Relaxed crystal structures

C3N4 (I-42m), relaxed in r2SCAN:
{"group": "I-42m", "cell": {"a": 3.463, "c": 6.89}, "sites": [["C", "2a", 0, 0, 0], ["C", "4d", 0, 0.5, 0.25], ["N", "8i", 0.2337, 0.2337, 0.1291]]}

BeCN2 (R3m), relaxed in r2SCAN:
{"group": "R3m", "cell": {"a": 11.226, "c": 2.881}, "sites": [["Be", "9b", 0.1562, -0.1562, 0.11], ["C", "9b", -0.07, 0.07, 0.0123], ["N", "9b", 0.0696, -0.0696, 0.0434], ["N", "9b", -0.1377, 0.1377, -0.0496]]}

BCN (P3m1), relaxed in r2SCAN:
{"group": "P3m1", "cell": {"a": 2.539, "c": 6.277}, "sites": [["C", "1a", 0, 0, 0], ["C", "1b", "1/3", "2/3", 0.0786], ["B", "1b", "1/3", "2/3", 0.339], ["N", "1c", "2/3", "1/3", 0.4255], ["B", "1c", "2/3", "1/3", 0.6704], ["N", "1a", 0, 0, 0.7554]]}

BCN (P3m1), relaxed in r2SCAN:
{"group": "P3m1", "cell": {"a": 2.542, "c": 12.49}, "sites": [["C", "1a", 0, 0, 0], ["C", "1b", "1/3", "2/3", 0.0398], ["C", "1b", "1/3", "2/3", 0.1646], ["C", "1c", "2/3", "1/3", 0.2049], ["B", "1c", "2/3", "1/3", 0.3354], ["N", "1a", 0, 0, 0.379], ["B", "1a", 0, 0, 0.5016], ["N", "1b", "1/3", "2/3", 0.5455], ["B", "1b", "1/3", "2/3", 0.668], ["N", "1c", "2/3", "1/3", 0.7119], ["B", "1c", "2/3", "1/3", 0.8346], ["N", "1a", 0, 0, 0.8776]]}
